Relaxed structures: I4/mmm Ba4Sb2O(001) on I-42m Cu2HgSiTe4(001)

5 cells of Ba4Sb2O(001) on 4 of Cu2HgSiTe4(001), with [120] along [100]; the film is strained by +4.3% and +4.3% in the plane and −2.4% along its normal. The learned potential PET-MAD placed the film on the substrate, for up to three pairs of terminations. DFT then relaxed up to 6 Å on each side of the interface, with the rest of the substrate held and the rest of the film rigid, and the same atoms of each slab alone.

The interface (60 Ba, 32 Cu, 16 Hg, 15 O, 30 Sb, 16 Si and 64 Te atoms), relaxed in r2SCAN+rVV10:
233
Lattice="12.2426 0 0 0 12.2426 0 0 0 61.44" pbc="T T F"
Cu 3.059 0.046 6.919
Cu 9.18 0.046 6.919
Te 4.968 1.529 6.947
Te 11.089 1.529 6.947
Te 1.196 4.625 6.947
Te 7.317 4.625 6.947
Cu 3.059 6.167 6.919
Cu 9.18 6.167 6.919
Te 4.968 7.65 6.947
Te 11.089 7.65 6.947
Te 1.196 10.746 6.947
Te 7.317 10.746 6.947
Hg 3.053 3.045 8.445
Hg 9.174 3.045 8.445
Hg 3.053 9.167 8.445
Hg 9.174 9.167 8.445
Si 6.12 6.12 8.61
Si 12.241 6.12 8.61
Si 6.12 12.241 8.61
Si 12.241 12.241 8.61
Te 1.426 1.411 10.171
Te 7.547 1.411 10.171
Te 4.687 4.706 10.163
Te 10.809 4.706 10.163
Te 1.426 7.532 10.171
Te 7.547 7.532 10.171
Te 4.687 10.828 10.163
Te 10.809 10.828 10.163
Cu 3.061 0 11.516
Cu 9.182 0 11.516
Cu 0 3.061 11.516
Cu 6.121 3.061 11.516
Cu 3.061 6.121 11.516
Cu 9.182 6.121 11.516
Cu 0 9.182 11.516
Cu 6.121 9.182 11.516
Te 4.463 1.659 12.867
Te 10.584 1.659 12.867
Te 1.659 4.463 12.867
Te 7.78 4.463 12.867
Te 4.463 7.78 12.867
Te 10.584 7.78 12.867
Te 1.659 10.584 12.867
Te 7.78 10.584 12.867
Hg 0 0 14.465
Hg 6.121 0 14.465
Si 3.061 3.061 14.465
Si 9.182 3.061 14.465
Hg 0 6.121 14.465
Hg 6.121 6.121 14.465
Si 3.061 9.182 14.465
Si 9.182 9.182 14.465
Te 1.659 1.659 16.062
Te 7.78 1.659 16.062
Te 4.463 4.463 16.062
Te 10.584 4.463 16.062
Te 1.659 7.78 16.062
Te 7.78 7.78 16.062
Te 4.463 10.584 16.062
Te 10.584 10.584 16.062
Cu 3.061 0 17.413
Cu 9.182 0 17.413
Cu 0 3.061 17.413
Cu 6.121 3.061 17.413
Cu 3.061 6.121 17.413
Cu 9.182 6.121 17.413
Cu 0 9.182 17.413
Cu 6.121 9.182 17.413
Te 4.719 1.402 18.763
Te 10.84 1.402 18.763
Te 1.402 4.719 18.763
Te 7.523 4.719 18.763
Te 4.719 7.523 18.763
Te 10.84 7.523 18.763
Te 1.402 10.84 18.763
Te 7.523 10.84 18.763
Si 0 0 20.361
Si 6.121 0 20.361
Hg 3.061 3.061 20.361
Hg 9.182 3.061 20.361
Si 0 6.121 20.361
Si 6.121 6.121 20.361
Hg 3.061 9.182 20.361
Hg 9.182 9.182 20.361
Te 1.402 1.402 21.959
Te 7.523 1.402 21.959
Te 4.719 4.719 21.959
Te 10.84 4.719 21.959
Te 1.402 7.523 21.959
Te 7.523 7.523 21.959
Te 4.719 10.84 21.959
Te 10.84 10.84 21.959
Cu 3.061 0 23.309
Cu 9.182 0 23.309
Cu 0 3.061 23.309
Cu 6.121 3.061 23.309
Cu 3.061 6.121 23.309
Cu 9.182 6.121 23.309
Cu 0 9.182 23.309
Cu 6.121 9.182 23.309
Te 10.622 1.641 24.62
Te 7.746 10.595 24.621
Te 4.497 1.621 24.653
Te 1.653 4.484 24.708
Te 7.798 4.479 24.674
Te 4.469 7.757 24.711
Te 10.561 7.767 24.676
Te 1.623 10.622 24.658
Si 2.987 2.917 26.224
Si 9.36 3.165 26.221
Si 8.997 9.071 26.233
Si 3.132 9.322 26.227
Hg 6.33 0.152 26.299
Hg 5.986 5.932 26.346
Hg 0.145 6.321 26.331
Hg 12.011 12.064 26.312
Te 1.523 1.55 27.768
Te 4.593 10.683 27.781
Te 8.093 1.746 27.87
Te 4.411 4.153 27.919
Te 10.671 4.629 27.916
Te 7.695 7.612 27.939
Te 1.704 8.09 27.923
Te 10.254 10.488 27.893
Cu 0.549 3.59 29.037
Cu 5.569 8.642 29.049
Cu 5.939 2.415 29.114
Cu 0.177 9.828 29.121
Ba 3.045 0.001 30.493
Ba 10.188 2.482 30.655
Ba 8.134 9.771 30.737
Ba 5.698 5.243 30.874
Ba 0.404 6.978 30.868
Sb 6.561 1.222 31.291
Sb 1.665 3.681 31.332
Sb 4.429 8.547 31.331
Sb 11.792 11.028 31.293
Sb 9.174 6.098 31.507
Ba 4.201 2.46 33.647
O 5.488 4.921 33.613
O 0.613 7.319 33.6
Ba 1.9 9.772 33.641
O 8.008 9.83 33.637
Ba 9.18 0.003 33.697
Ba 0.609 1.183 33.715
Ba 3.049 6.116 33.703
Ba 10.45 8.555 33.743
Ba 5.488 11.056 33.702
O 10.343 2.404 33.793
Ba 7.901 3.668 33.763
Ba 11.55 4.81 33.817
Ba 6.793 7.41 33.805
O 3.054 12.24 33.88
Sb 6.725 1.218 36.133
Sb 1.828 3.666 36.133
Sb 9.173 6.115 36.133
Sb 4.276 8.563 36.133
Sb 11.622 11.012 36.133
Ba 10.394 2.443 36.712
Ba 5.497 4.892 36.712
Ba 0.6 7.34 36.712
Ba 7.946 9.789 36.712
Ba 3.049 12.237 36.712
Ba 6.721 1.219 39.613
Ba 1.824 3.667 39.613
Ba 9.169 6.116 39.613
Ba 4.272 8.564 39.613
Ba 11.618 11.013 39.613
Sb 10.397 2.443 40.191
Sb 5.5 4.892 40.191
Sb 0.603 7.34 40.191
Sb 7.948 9.789 40.191
Sb 3.051 12.237 40.191
Ba 0.601 1.219 42.61
O 6.723 1.218 42.609
Ba 4.276 2.445 42.609
O 1.826 3.666 42.609
Ba 7.947 3.667 42.61
Ba 11.622 4.893 42.609
Ba 3.05 6.116 42.61
O 9.172 6.115 42.609
Ba 6.725 7.342 42.609
O 4.275 8.564 42.609
Ba 10.395 8.564 42.61
Ba 1.828 9.79 42.609
Ba 5.498 11.013 42.61
O 11.62 11.012 42.609
Ba 9.173 12.239 42.609
Sb 10.398 2.442 45.03
Sb 5.5 4.891 45.03
Sb 0.603 7.339 45.03
Sb 7.949 9.788 45.03
Sb 3.052 12.236 45.03
Ba 6.721 1.219 45.608
Ba 1.824 3.667 45.608
Ba 9.17 6.116 45.608
Ba 4.273 8.564 45.608
Ba 11.618 11.013 45.608
Ba 10.393 2.443 48.509
Ba 5.496 4.891 48.509
Ba 0.599 7.34 48.509
Ba 7.945 9.788 48.509
Ba 3.048 12.237 48.509
Sb 6.724 1.219 49.088
Sb 1.827 3.668 49.088
Sb 9.172 6.116 49.088
Sb 4.276 8.565 49.088
Sb 11.621 11.013 49.088
Ba 0.606 1.222 51.628
Ba 4.278 2.442 51.627
Ba 7.952 3.671 51.628
Ba 11.623 4.891 51.627
Ba 3.054 6.119 51.628
Ba 6.726 7.339 51.627
Ba 10.4 8.568 51.628
Ba 1.829 9.788 51.627
Ba 5.503 11.016 51.628
Ba 9.175 12.236 51.627
O 10.4 2.442 51.907
O 5.503 4.891 51.907
O 0.606 7.339 51.907
O 7.952 9.788 51.907
O 3.054 12.236 51.907
Sb 6.727 1.221 53.954
Sb 1.83 3.67 53.954
Sb 9.176 6.118 53.954
Sb 4.279 8.567 53.954
Sb 11.624 11.015 53.954
Ba 10.395 2.446 54.488
Ba 5.497 4.894 54.488
Ba 0.601 7.343 54.488
Ba 7.946 9.791 54.488
Ba 3.049 12.24 54.488

The strained slab of I4/mmm Ba4Sb2O(001) alone (60 Ba, 15 O and 30 Sb atoms), relaxed in r2SCAN+rVV10:
105
Lattice="12.2426 0 0 0 12.2426 0 0 0 38.4" pbc="T T F"
Ba 10.393 2.442 7.352
Ba 5.5 4.894 7.353
Ba 0.602 7.339 7.351
Ba 7.945 9.784 7.352
Ba 3.05 12.241 7.352
Sb 6.721 1.216 7.845
Sb 1.823 3.665 7.844
Sb 9.168 6.112 7.845
Sb 4.274 8.56 7.845
Sb 11.617 11.01 7.844
O 10.396 2.441 9.934
O 5.497 4.889 9.937
O 0.601 7.338 9.933
O 7.946 9.786 9.934
O 3.05 12.236 9.932
Ba 0.596 1.218 10.187
Ba 4.272 2.444 10.189
Ba 7.943 3.665 10.189
Ba 11.617 4.889 10.188
Ba 3.045 6.115 10.188
Ba 6.72 7.34 10.192
Ba 10.393 8.562 10.187
Ba 1.824 9.788 10.187
Ba 5.495 11.014 10.187
Ba 9.17 12.233 10.188
Sb 6.721 1.216 12.727
Sb 1.824 3.665 12.727
Sb 9.17 6.113 12.727
Sb 4.273 8.562 12.727
Sb 11.618 11.01 12.727
Ba 10.39 2.441 13.306
Ba 5.494 4.89 13.306
Ba 0.597 7.338 13.306
Ba 7.942 9.787 13.306
Ba 3.045 12.235 13.306
Ba 6.717 1.217 16.207
Ba 1.82 3.665 16.207
Ba 9.166 6.114 16.207
Ba 4.269 8.562 16.207
Ba 11.614 11.011 16.207
Sb 10.393 2.441 16.785
Sb 5.496 4.89 16.785
Sb 0.599 7.338 16.785
Sb 7.945 9.787 16.785
Sb 3.048 12.236 16.785
Ba 0.598 1.217 19.204
O 6.72 1.216 19.203
Ba 4.273 2.443 19.203
O 1.823 3.665 19.203
Ba 7.943 3.665 19.204
Ba 11.618 4.891 19.203
Ba 3.046 6.114 19.204
O 9.168 6.113 19.203
Ba 6.721 7.34 19.203
O 4.271 8.562 19.203
Ba 10.392 8.562 19.204
Ba 1.824 9.788 19.203
Ba 5.495 11.011 19.204
O 11.617 11.01 19.203
Ba 9.17 12.237 19.203
Sb 10.394 2.44 21.624
Sb 5.497 4.889 21.624
Sb 0.6 7.337 21.624
Sb 7.946 9.786 21.624
Sb 3.048 12.234 21.624
Ba 6.718 1.217 22.202
Ba 1.821 3.665 22.202
Ba 9.166 6.114 22.202
Ba 4.269 8.562 22.202
Ba 11.615 11.011 22.202
Ba 10.39 2.441 25.103
Ba 5.493 4.889 25.103
Ba 0.596 7.338 25.103
Ba 7.941 9.787 25.103
Ba 3.044 12.235 25.103
Sb 6.721 1.217 25.682
Sb 1.823 3.666 25.682
Sb 9.169 6.114 25.682
Sb 4.272 8.563 25.682
Sb 11.617 11.011 25.682
Ba 0.603 1.22 28.222
Ba 4.274 2.44 28.221
Ba 7.948 3.669 28.222
Ba 11.62 4.889 28.221
Ba 3.051 6.117 28.222
Ba 6.723 7.337 28.221
Ba 10.397 8.566 28.222
Ba 1.826 9.786 28.221
Ba 5.5 11.014 28.222
Ba 9.171 12.235 28.221
O 10.397 2.44 28.501
O 5.5 4.889 28.501
O 0.603 7.337 28.501
O 7.948 9.786 28.501
O 3.051 12.234 28.501
Sb 6.724 1.219 30.548
Sb 1.827 3.668 30.548
Sb 9.172 6.116 30.548
Sb 4.275 8.565 30.548
Sb 11.621 11.013 30.548
Ba 10.391 2.444 31.082
Ba 5.494 4.892 31.082
Ba 0.597 7.341 31.082
Ba 7.943 9.789 31.082
Ba 3.046 12.238 31.082
